Relaxed crystal structures

Rb3LaSb2O6 (P-3m1), relaxed in r2SCAN:
{"group": "P-3m1", "cell": {"a": 6.286, "c": 7.522}, "sites": [["Rb", "1a", 0, 0, 0], ["Rb", "2d", "1/3", "2/3", 0.3476], ["La", "1b", 0, 0, 0.5], ["Sb", "2d", "1/3", "2/3", 0.8151], ["O", "6i", 0.1776, 0.8224, 0.6904]]}

Rb24La7NbSb16O48 (Cm), relaxed in r2SCAN:
{"group": "Cm", "cell": {"a": 21.779, "b": 12.431, "c": 15.061, "beta": 91.2}, "sites": [["Rb", "2a", 0, 0, 0], ["Rb", "2a", 0.0003, 0, 0.4979], ["Rb", "2a", 0.1656, 0, 0.324], ["Rb", "2a", 0.1656, 0, 0.8298], ["Rb", "2a", 0.3298, 0, 0.1713], ["Rb", "2a", 0.3354, 0, 0.6908], ["Rb", "2a", 0.4884, 0, 0.9936], ["Rb", "2a", 0.5035, 0, 0.4943], ["Rb", "2a", 0.666, 0, 0.3235], ["Rb", "2a", 0.6717, 0, 0.8209], ["Rb", "2a", 0.8312, 0, 0.1731], ["Rb", "2a", 0.8345, 0, 0.6724], ["Rb", "4b", 0.081, 0.2493, 0.1718], ["Rb", "4b", 0.0869, 0.2499, 0.6657], ["Rb", "4b", 0.2461, 0.2507, 0], ["Rb", "4b", 0.2517, 0.2474, 0.499], ["Rb", "4b", 0.4145, 0.2318, 0.8315], ["Rb", "4b", 0.4161, 0.2497, 0.324], ["La", "2a", 0.0005, 0, 0.7485], ["La", "2a", 0.4984, 0, 0.2458], ["La", "2a", 0.9989, 0, 0.249], ["La", "4b", 0.2481, 0.2489, 0.2482], ["La", "4b", 0.2522, 0.2473, 0.7508], ["Nb", "2a", 0.5053, 0, 0.7415], ["Sb", "2a", 0.1621, 0, 0.0894], ["Sb", "2a", 0.1659, 0, 0.5921], ["Sb", "2a", 0.3097, 0, 0.9336], ["Sb", "2a", 0.3351, 0, 0.4071], ["Sb", "2a", 0.6627, 0, 0.0893], ["Sb", "2a", 0.6645, 0, 0.5918], ["Sb", "2a", 0.8335, 0, 0.4074], ["Sb", "2a", 0.8375, 0, 0.9056], ["Sb", "4b", 0.0812, 0.2679, 0.894], ["Sb", "4b", 0.0843, 0.2512, 0.4067], ["Sb", "4b", 0.4125, 0.2509, 0.0898], ["Sb", "4b", 0.4221, 0.235, 0.5973], ["O", "2a", 0.0863, 0, 0.1591], ["O", "2a", 0.089, 0, 0.6555], ["O", "2a", 0.4118, 0, 0.3439], ["O", "2a", 0.4401, 0, 0.8098], ["O", "2a", 0.5849, 0, 0.1491], ["O", "2a", 0.5872, 0, 0.6562], ["O", "2a", 0.9105, 0, 0.3457], ["O", "2a", 0.9137, 0, 0.8414], ["O", "4b", 0.0433, 0.1332, 0.3467], ["O", "4b", 0.0433, 0.1431, 0.8405], ["O", "4b", 0.045, 0.3678, 0.3422], ["O", "4b", 0.0486, 0.3831, 0.8145], ["O", "4b", 0.1613, 0.2488, 0.3449], ["O", "4b", 0.1606, 0.2566, 0.8417], ["O", "4b", 0.2016, 0.1179, 0.1533], ["O", "4b", 0.2018, 0.3826, 0.1532], ["O", "4b", 0.2059, 0.1177, 0.654], ["O", "4b", 0.2069, 0.3828, 0.6517], ["O", "4b", 0.293, 0.1192, 0.8473], ["O", "4b", 0.2936, 0.3822, 0.3454], ["O", "4b", 0.2949, 0.1176, 0.3451], ["O", "4b", 0.2971, 0.383, 0.843], ["O", "4b", 0.3361, 0.2513, 0.1535], ["O", "4b", 0.3458, 0.2355, 0.66], ["O", "4b", 0.4529, 0.1335, 0.1518], ["O", "4b", 0.4532, 0.3677, 0.1526], ["O", "4b", 0.459, 0.3596, 0.6529], ["O", "4b", 0.4689, 0.1184, 0.6598]]}

Rb24La7MoSb16O48 (P-3m1), relaxed in r2SCAN:
{"group": "P-3m1", "cell": {"a": 12.489, "c": 15.017}, "sites": [["Rb", "2c", 0, 0, 0.2551], ["Rb", "2d", "1/3", "2/3", 0.0762], ["Rb", "2d", "1/3", "2/3", 0.5772], ["Rb", "6i", 0.1635, 0.8365, 0.4236], ["Rb", "6i", 0.1662, 0.8338, 0.9233], ["Rb", "6i", 0.4999, 0.5001, 0.7491], ["La", "1a", 0, 0, 0], ["La", "3e", 0.5, 0, 0], ["La", "3f", 0.5, 0, 0.5], ["Mo", "1b", 0, 0, 0.5], ["Sb", "2d", "1/3", "2/3", 0.3426], ["Sb", "2d", "1/3", "2/3", 0.841], ["Sb", "6i", 0.1587, 0.8413, 0.6519], ["Sb", "6i", 0.1666, 0.8334, 0.1589], ["O", "6i", 0.0817, 0.9183, 0.5841], ["O", "6i", 0.0887, 0.9113, 0.0959], ["O", "6i", 0.4114, 0.5886, 0.4054], ["O", "6i", 0.4115, 0.5885, 0.9035], ["O", "12j", 0.0859, 0.4051, 0.5947], ["O", "12j", 0.0885, 0.4115, 0.0961]]}

Rb24La7GaSb16O48 (P-3m1), relaxed in r2SCAN:
{"group": "P-3m1", "cell": {"a": 12.46, "c": 15.013}, "sites": [["Rb", "2c", 0, 0, 0.2561], ["Rb", "2d", "1/3", "2/3", 0.0762], ["Rb", "2d", "1/3", "2/3", 0.5775], ["Rb", "6i", 0.1632, 0.8368, 0.4232], ["Rb", "6i", 0.1661, 0.8339, 0.9231], ["Rb", "6i", 0.4996, 0.5004, 0.7488], ["La", "1a", 0, 0, 0], ["La", "3e", 0.5, 0, 0], ["La", "3f", 0.5, 0, 0.5], ["Ga", "1b", 0, 0, 0.5], ["Sb", "2d", "1/3", "2/3", 0.3424], ["Sb", "2d", "1/3", "2/3", 0.8406], ["Sb", "6i", 0.1558, 0.8442, 0.6494], ["Sb", "6i", 0.1666, 0.8334, 0.1593], ["O", "6i", 0.0787, 0.9213, 0.5801], ["O", "6i", 0.0886, 0.9114, 0.0961], ["O", "6i", 0.4115, 0.5885, 0.4054], ["O", "6i", 0.4116, 0.5884, 0.9031], ["O", "12j", 0.0848, 0.4028, 0.5944], ["O", "12j", 0.0885, 0.4116, 0.0964]]}

Rb4LaSb3O8 (P3m1), no spin, relaxed in r2SCAN:
{"group": "P3m1", "cell": {"a": 12.518, "c": 7.521}, "sites": [["Rb", "1a", 0, 0, 0], ["Rb", "3d", 0.4991, 0.5009, 0.0361], ["Sb", "1a", 0, 0, 0.5018], ["La", "3d", 0.4995, 0.5005, 0.538], ["Rb", "3d", 0.1671, 0.8329, 0.3878], ["Rb", "1c", "2/3", "1/3", 0.385], ["Rb", "3d", 0.8392, 0.1608, 0.6894], ["Rb", "1b", "1/3", "2/3", 0.6901], ["Sb", "3d", 0.1675, 0.8325, 0.8514], ["Sb", "1c", "2/3", "1/3", 0.8502], ["Sb", "3d", 0.8379, 0.1621, 0.2228], ["Sb", "1b", "1/3", "2/3", 0.2202], ["O", "3d", 0.0908, 0.9092, 0.7229], ["O", "3d", 0.5887, 0.4113, 0.7252], ["O", "6e", 0.0902, 0.4153, 0.7285], ["O", "3d", 0.9192, 0.0808, 0.3455], ["O", "3d", 0.4115, 0.5885, 0.3452], ["O", "6e", 0.9149, 0.5971, 0.3466]]}

Rb4LaSb3O8 (P-3m1), no spin, relaxed in r2SCAN:
{"group": "P-3m1", "cell": {"a": 12.498, "c": 7.508}, "sites": [["Rb", "1a", 0, 0, 0], ["Rb", "3e", 0.5, 0, 0], ["Sb", "1b", 0, 0, 0.5], ["La", "3f", 0.5, 0, 0.5], ["Rb", "6i", 0.1644, 0.8356, 0.3479], ["Rb", "2d", "1/3", "2/3", 0.6532], ["Sb", "6i", 0.1635, 0.8365, 0.8121], ["Sb", "2d", "1/3", "2/3", 0.184], ["O", "6i", 0.0851, 0.9149, 0.6828], ["O", "6i", 0.4114, 0.5886, 0.3093], ["O", "12j", 0.0874, 0.4086, 0.6908]]}

Rb24La7ReSb16O48 (Cm), relaxed in r2SCAN:
{"group": "Cm", "cell": {"a": 21.733, "b": 12.444, "c": 15.034, "beta": 90.82}, "sites": [["Rb", "2a", 0, 0, 0], ["Rb", "2a", 0.0004, 0, 0.501], ["Rb", "2a", 0.1645, 0, 0.8291], ["Rb", "2a", 0.1663, 0, 0.3272], ["Rb", "2a", 0.3317, 0, 0.1764], ["Rb", "2a", 0.3396, 0, 0.6889], ["Rb", "2a", 0.495, 0, 0.9912], ["Rb", "2a", 0.5027, 0, 0.5024], ["Rb", "2a", 0.6662, 0, 0.3269], ["Rb", "2a", 0.6672, 0, 0.8231], ["Rb", "2a", 0.8321, 0, 0.1752], ["Rb", "2a", 0.8348, 0, 0.6742], ["Rb", "4b", 0.0818, 0.2504, 0.1736], ["Rb", "4b", 0.0843, 0.2542, 0.6699], ["Rb", "4b", 0.2469, 0.2539, 0.0017], ["Rb", "4b", 0.2516, 0.2477, 0.5018], ["Rb", "4b", 0.4168, 0.2493, 0.3271], ["Rb", "4b", 0.4179, 0.2331, 0.8301], ["La", "2a", 0.0001, 0, 0.7504], ["La", "2a", 0.4991, 0, 0.249], ["La", "2a", 0.9994, 0, 0.2505], ["La", "4b", 0.2492, 0.2496, 0.2513], ["La", "4b", 0.2509, 0.2501, 0.7513], ["Re", "2a", 0.5038, 0, 0.7466], ["Sb", "2a", 0.1644, 0, 0.0922], ["Sb", "2a", 0.1663, 0, 0.5945], ["Sb", "2a", 0.3208, 0, 0.9261], ["Sb", "2a", 0.335, 0, 0.4103], ["Sb", "2a", 0.6632, 0, 0.5944], ["Sb", "2a", 0.6642, 0, 0.0921], ["Sb", "2a", 0.8343, 0, 0.41], ["Sb", "2a", 0.836, 0, 0.9079], ["Sb", "4b", 0.0804, 0.2664, 0.898], ["Sb", "4b", 0.0841, 0.2505, 0.409], ["Sb", "4b", 0.4138, 0.2504, 0.0918], ["Sb", "4b", 0.4215, 0.2344, 0.6006], ["O", "2a", 0.0873, 0, 0.1565], ["O", "2a", 0.0888, 0, 0.6568], ["O", "2a", 0.4118, 0, 0.3465], ["O", "2a", 0.4355, 0, 0.8216], ["O", "2a", 0.5863, 0, 0.6585], ["O", "2a", 0.5865, 0, 0.153], ["O", "2a", 0.9113, 0, 0.3469], ["O", "2a", 0.9127, 0, 0.844], ["O", "4b", 0.0434, 0.1407, 0.8439], ["O", "4b", 0.0441, 0.1327, 0.3472], ["O", "4b", 0.045, 0.3671, 0.3448], ["O", "4b", 0.0468, 0.3819, 0.8225], ["O", "4b", 0.1604, 0.2556, 0.8442], ["O", "4b", 0.1617, 0.249, 0.3472], ["O", "4b", 0.2034, 0.3827, 0.1557], ["O", "4b", 0.2037, 0.1176, 0.1553], ["O", "4b", 0.2057, 0.1175, 0.6573], ["O", "4b", 0.2065, 0.383, 0.6539], ["O", "4b", 0.2938, 0.1178, 0.8513], ["O", "4b", 0.2944, 0.3824, 0.348], ["O", "4b", 0.295, 0.1174, 0.3477], ["O", "4b", 0.2957, 0.3828, 0.8457], ["O", "4b", 0.337, 0.2512, 0.1556], ["O", "4b", 0.3435, 0.2388, 0.6613], ["O", "4b", 0.4535, 0.1328, 0.1541], ["O", "4b", 0.4543, 0.3674, 0.154], ["O", "4b", 0.4579, 0.3602, 0.6554], ["O", "4b", 0.4657, 0.1188, 0.6645]]}

Rb24La7WSb16O48 (Cm), relaxed in r2SCAN:
{"group": "Cm", "cell": {"a": 21.745, "b": 12.438, "c": 15.057, "beta": 91.02}, "sites": [["Rb", "2a", 0, 0, 0], ["Rb", "2a", 0.0002, 0, 0.5016], ["Rb", "2a", 0.1652, 0, 0.3273], ["Rb", "2a", 0.169, 0, 0.8266], ["Rb", "2a", 0.3287, 0, 0.1768], ["Rb", "2a", 0.3346, 0, 0.6765], ["Rb", "2a", 0.4984, 0, 0.5059], ["Rb", "2a", 0.5103, 0, 0.0072], ["Rb", "2a", 0.6639, 0, 0.3105], ["Rb", "2a", 0.6704, 0, 0.8287], ["Rb", "2a", 0.8347, 0, 0.1697], ["Rb", "2a", 0.8349, 0, 0.6757], ["Rb", "4b", 0.0844, 0.2503, 0.6759], ["Rb", "4b", 0.0849, 0.2677, 0.1694], ["Rb", "4b", 0.2486, 0.2529, 0.5008], ["Rb", "4b", 0.254, 0.2497, 0.9998], ["Rb", "4b", 0.414, 0.252, 0.3333], ["Rb", "4b", 0.4193, 0.2507, 0.8282], ["La", "2a", 0.0015, 0, 0.7507], ["La", "2a", 0.502, 0, 0.7544], ["La", "2a", 0.9996, 0, 0.251], ["La", "4b", 0.248, 0.2531, 0.2488], ["La", "4b", 0.2522, 0.2511, 0.7516], ["W", "2a", 0.4934, 0, 0.2598], ["Sb", "2a", 0.1633, 0, 0.0942], ["Sb", "2a", 0.1672, 0, 0.5921], ["Sb", "2a", 0.3371, 0, 0.9106], ["Sb", "2a", 0.3381, 0, 0.4063], ["Sb", "2a", 0.6656, 0, 0.5927], ["Sb", "2a", 0.6896, 0, 0.067], ["Sb", "2a", 0.8339, 0, 0.4078], ["Sb", "2a", 0.838, 0, 0.9103], ["Sb", "4b", 0.0775, 0.2651, 0.4025], ["Sb", "4b", 0.0875, 0.2489, 0.9102], ["Sb", "4b", 0.4165, 0.2486, 0.593], ["Sb", "4b", 0.4193, 0.2316, 0.1059], ["O", "2a", 0.0865, 0, 0.1576], ["O", "2a", 0.09, 0, 0.6538], ["O", "2a", 0.4152, 0, 0.851], ["O", "2a", 0.4161, 0, 0.339], ["O", "2a", 0.5583, 0, 0.1927], ["O", "2a", 0.5888, 0, 0.6562], ["O", "2a", 0.911, 0, 0.3448], ["O", "2a", 0.9139, 0, 0.8406], ["O", "4b", 0.0306, 0.3816, 0.3413], ["O", "4b", 0.0417, 0.1398, 0.3464], ["O", "4b", 0.047, 0.1324, 0.8471], ["O", "4b", 0.0472, 0.3665, 0.8485], ["O", "4b", 0.1545, 0.2647, 0.3403], ["O", "4b", 0.1641, 0.2489, 0.8464], ["O", "4b", 0.2033, 0.1169, 0.1573], ["O", "4b", 0.2058, 0.3824, 0.6547], ["O", "4b", 0.207, 0.1177, 0.6541], ["O", "4b", 0.2068, 0.3809, 0.1532], ["O", "4b", 0.2941, 0.3823, 0.3459], ["O", "4b", 0.2956, 0.1169, 0.3477], ["O", "4b", 0.2982, 0.1173, 0.8465], ["O", "4b", 0.2985, 0.3822, 0.8465], ["O", "4b", 0.3394, 0.2437, 0.1577], ["O", "4b", 0.3391, 0.2509, 0.6545], ["O", "4b", 0.4512, 0.1169, 0.1852], ["O", "4b", 0.4556, 0.1322, 0.6578], ["O", "4b", 0.4567, 0.3573, 0.1592], ["O", "4b", 0.4572, 0.3668, 0.653]]}

Rb24La7YSb16O48 (P-3m1), relaxed in r2SCAN:
{"group": "P-3m1", "cell": {"a": 12.531, "c": 15.037}, "sites": [["Rb", "2c", 0, 0, 0.2518], ["Rb", "2d", "1/3", "2/3", 0.0762], ["Rb", "2d", "1/3", "2/3", 0.5769], ["Rb", "6i", 0.1657, 0.8343, 0.4236], ["Rb", "6i", 0.1665, 0.8335, 0.9235], ["Rb", "6i", 0.4998, 0.5002, 0.7495], ["La", "1a", 0, 0, 0], ["La", "3e", 0.5, 0, 0], ["La", "3f", 0.5, 0, 0.5], ["Y", "1b", 0, 0, 0.5], ["Sb", "2d", "1/3", "2/3", 0.3425], ["Sb", "2d", "1/3", "2/3", 0.8418], ["Sb", "6i", 0.1626, 0.8374, 0.6546], ["Sb", "6i", 0.1667, 0.8333, 0.1581], ["O", "6i", 0.0855, 0.9145, 0.5888], ["O", "6i", 0.0887, 0.9113, 0.0956], ["O", "6i", 0.4113, 0.5887, 0.4051], ["O", "6i", 0.4113, 0.5887, 0.9042], ["O", "12j", 0.0873, 0.4082, 0.595], ["O", "12j", 0.0887, 0.4113, 0.0956]]}

Rb24La7VSb16O48 (P-3m1), relaxed in r2SCAN:
{"group": "P-3m1", "cell": {"a": 12.467, "c": 15.016}, "sites": [["Rb", "2c", 0, 0, 0.255], ["Rb", "2d", "1/3", "2/3", 0.0762], ["Rb", "2d", "1/3", "2/3", 0.5774], ["Rb", "6i", 0.1632, 0.8368, 0.4235], ["Rb", "6i", 0.1661, 0.8339, 0.9232], ["Rb", "6i", 0.4997, 0.5003, 0.7488], ["La", "1a", 0, 0, 0], ["La", "3e", 0.5, 0, 0], ["La", "3f", 0.5, 0, 0.5], ["V", "1b", 0, 0, 0.5], ["Sb", "2d", "1/3", "2/3", 0.3425], ["Sb", "2d", "1/3", "2/3", 0.8407], ["Sb", "6i", 0.1566, 0.8434, 0.6501], ["Sb", "6i", 0.1667, 0.8333, 0.1592], ["O", "6i", 0.0797, 0.9203, 0.581], ["O", "6i", 0.0886, 0.9114, 0.0961], ["O", "6i", 0.4115, 0.5885, 0.4054], ["O", "6i", 0.4115, 0.5885, 0.9033], ["O", "12j", 0.0851, 0.4034, 0.5944], ["O", "12j", 0.0885, 0.4115, 0.0963]]}

Rb24La7BiSb16O48 (P-3m1), relaxed in r2SCAN:
{"group": "P-3m1", "cell": {"a": 12.553, "c": 15.046}, "sites": [["Rb", "2c", 0, 0, 0.2515], ["Rb", "2d", "1/3", "2/3", 0.0762], ["Rb", "2d", "1/3", "2/3", 0.5762], ["Rb", "6i", 0.1652, 0.8348, 0.424], ["Rb", "6i", 0.1665, 0.8335, 0.9238], ["Rb", "6i", 0.4998, 0.5002, 0.2501], ["La", "1a", 0, 0, 0], ["La", "3e", 0.5, 0, 0], ["La", "3f", 0.5, 0, 0.5], ["Bi", "1b", 0, 0, 0.5], ["Sb", "2d", "1/3", "2/3", 0.3427], ["Sb", "2d", "1/3", "2/3", 0.8422], ["Sb", "6i", 0.1653, 0.8347, 0.6565], ["Sb", "6i", 0.1666, 0.8334, 0.1577], ["O", "6i", 0.0868, 0.9132, 0.5942], ["O", "6i", 0.0888, 0.9112, 0.0952], ["O", "6i", 0.4113, 0.5887, 0.4051], ["O", "6i", 0.4113, 0.5887, 0.9045], ["O", "12j", 0.0882, 0.4099, 0.5951], ["O", "12j", 0.0888, 0.4114, 0.0954]]}

Rb24La7TiSb16O48 (C2/m), relaxed in r2SCAN:
{"group": "C2/m", "cell": {"a": 21.578, "b": 12.497, "c": 15.017, "beta": 90.24}, "sites": [["Rb", "4i", 0.0005, 0, 0.2511], ["Rb", "4i", 0.1665, 0, 0.9238], ["Rb", "4i", 0.1665, 0, 0.4226], ["Rb", "4i", 0.3341, 0, 0.0769], ["Rb", "4i", 0.3369, 0, 0.5792], ["Rb", "4i", 0.4985, 0, 0.745], ["Rb", "8j", 0.081, 0.253, 0.5752], ["Rb", "8j", 0.0833, 0.2507, 0.0767], ["Rb", "8j", 0.2496, 0.2507, 0.749], ["La", "2a", 0, 0, 0], ["La", "2b", 0, 0.5, 0], ["La", "2c", 0, 0, 0.5], ["La", "4e", 0.25, 0.25, 0], ["La", "4f", 0.25, 0.25, 0.5], ["Ti", "2d", 0, 0.5, 0.5], ["Sb", "4i", 0.1672, 0, 0.1592], ["Sb", "4i", 0.1673, 0, 0.6575], ["Sb", "4i", 0.3327, 0, 0.8411], ["Sb", "4i", 0.3448, 0, 0.3517], ["Sb", "8j", 0.0791, 0.2616, 0.3477], ["Sb", "8j", 0.0827, 0.2501, 0.8409], ["O", "4i", 0.0887, 0, 0.0967], ["O", "4i", 0.0887, 0, 0.5951], ["O", "4i", 0.411, 0, 0.9041], ["O", "4i", 0.4219, 0, 0.4234], ["O", "8j", 0.0409, 0.3767, 0.4156], ["O", "8j", 0.0431, 0.1372, 0.4053], ["O", "8j", 0.0441, 0.1329, 0.904], ["O", "8j", 0.0439, 0.3671, 0.9038], ["O", "8j", 0.1601, 0.2535, 0.4042], ["O", "8j", 0.1613, 0.2504, 0.9036], ["O", "8j", 0.1998, 0.3835, 0.5932], ["O", "8j", 0.2061, 0.1171, 0.0966], ["O", "8j", 0.206, 0.1171, 0.5944], ["O", "8j", 0.2062, 0.3828, 0.0961]]}

Rb18La5TiSb12O36 (Cm), relaxed in HSE06:
{"group": "Cm", "cell": {"a": 10.951, "b": 18.57, "c": 15.196, "beta": 91.81}, "sites": [["Rb", "2a", 0.49, 0, 0.996], ["Rb", "4b", 0.4888, 0.3296, -0.0039], ["Rb", "2a", 0.5079, 0, 0.5017], ["Rb", "4b", 0.5108, 0.3321, 0.4959], ["Rb", "2a", 0.1627, 0, 0.1711], ["Rb", "4b", 0.1638, 0.3341, 0.1684], ["Rb", "2a", 0.8355, 0, 0.3217], ["Rb", "4b", 0.8356, 0.3339, 0.3235], ["Rb", "2a", 0.1725, 0, 0.6863], ["Rb", "4b", 0.1717, 0.3443, 0.6597], ["Rb", "2a", 0.8277, 0, 0.805], ["Rb", "4b", 0.832, 0.34, 0.8312], ["La", "2a", 0.4998, 0, 0.2469], ["La", "4b", 0.4992, 0.3338, 0.2457], ["Ti", "2a", 0.4872, 0, 0.7546], ["La", "4b", 0.5035, 0.3297, 0.7452], ["Sb", "2a", 0.174, 0, 0.4021], ["Sb", "4b", 0.1744, 0.333, 0.4009], ["Sb", "2a", 0.8239, 0, 0.0892], ["Sb", "4b", 0.8248, 0.3337, 0.0905], ["Sb", "2a", 0.1278, 0, 0.9226], ["Sb", "4b", 0.1642, 0.3473, 0.8875], ["Sb", "2a", 0.8566, 0, 0.5804], ["Sb", "4b", 0.8426, 0.3461, 0.6028], ["O", "2a", 0.3256, 0, 0.3402], ["O", "4b", 0.3269, 0.3325, 0.3407], ["O", "4b", 0.5936, 0.0889, 0.3398], ["O", "4b", 0.5936, 0.2456, 0.3402], ["O", "4b", 0.5935, 0.4214, 0.3407], ["O", "2a", 0.6721, 0, 0.1519], ["O", "4b", 0.672, 0.3332, 0.1502], ["O", "4b", 0.4057, 0.088, 0.1511], ["O", "4b", 0.4058, 0.2449, 0.151], ["O", "4b", 0.4045, 0.4214, 0.1508], ["O", "2a", 0.3705, 0, 0.8235], ["O", "4b", 0.3179, 0.3362, 0.8305], ["O", "4b", 0.5923, 0.0764, 0.8136], ["O", "4b", 0.5797, 0.2361, 0.842], ["O", "4b", 0.5891, 0.4197, 0.8465], ["O", "2a", 0.6969, 0, 0.6252], ["O", "4b", 0.1926, 0.1622, 0.665], ["O", "4b", 0.4258, 0.0766, 0.6688], ["O", "4b", 0.4275, 0.2369, 0.6497], ["O", "4b", 0.9266, 0.08, 0.6481]]}

Rb18La5TiSb12O36 (C2/m), relaxed in HSE06:
{"group": "C2/m", "cell": {"a": 10.777, "b": 18.749, "c": 15.106, "beta": 90.32}, "sites": [["Ti", "2d", 0, 0.5, 0.5], ["La", "4h", 0, 0.1663, 0.5], ["La", "2b", 0, 0.5, 0], ["La", "4g", 0, 0.1668, 0], ["Rb", "4i", 0.497, 0, 0.7443], ["Rb", "8j", 0.4986, 0.3332, 0.7488], ["Rb", "4i", 0.173, 0, 0.5805], ["Rb", "8j", 0.1628, 0.3348, 0.5763], ["Rb", "4i", 0.168, 0, 0.0778], ["Rb", "8j", 0.1668, 0.3336, 0.0778], ["Sb", "4i", 0.1896, 0, 0.3543], ["Sb", "8j", 0.1578, 0.3408, 0.3502], ["Sb", "4i", 0.1652, 0, 0.8433], ["Sb", "8j", 0.1651, 0.3335, 0.8431], ["O", "4i", 0.3435, 0, 0.4243], ["O", "8j", 0.581, 0.0822, 0.4151], ["O", "8j", 0.3202, 0.3381, 0.4052], ["O", "8j", 0.5852, 0.2415, 0.4075], ["O", "8j", 0.1019, 0.078, 0.4082], ["O", "4i", 0.3218, 0, 0.9049], ["O", "8j", 0.3225, 0.3333, 0.9042], ["O", "8j", 0.5878, 0.0887, 0.9049], ["O", "8j", 0.5878, 0.2449, 0.9042], ["O", "8j", 0.5871, 0.4219, 0.9043]]}

Rb3LaSb2O6 (P-3m1), relaxed in HSE06:
{"group": "P-3m1", "cell": {"a": 6.298, "c": 7.578}, "sites": [["Rb", "1a", 0, 0, 0], ["Rb", "2d", "1/3", "2/3", 0.3454], ["La", "1b", 0, 0, 0.5], ["Sb", "2d", "1/3", "2/3", 0.8094], ["O", "6i", 0.1776, 0.8224, 0.6884]]}
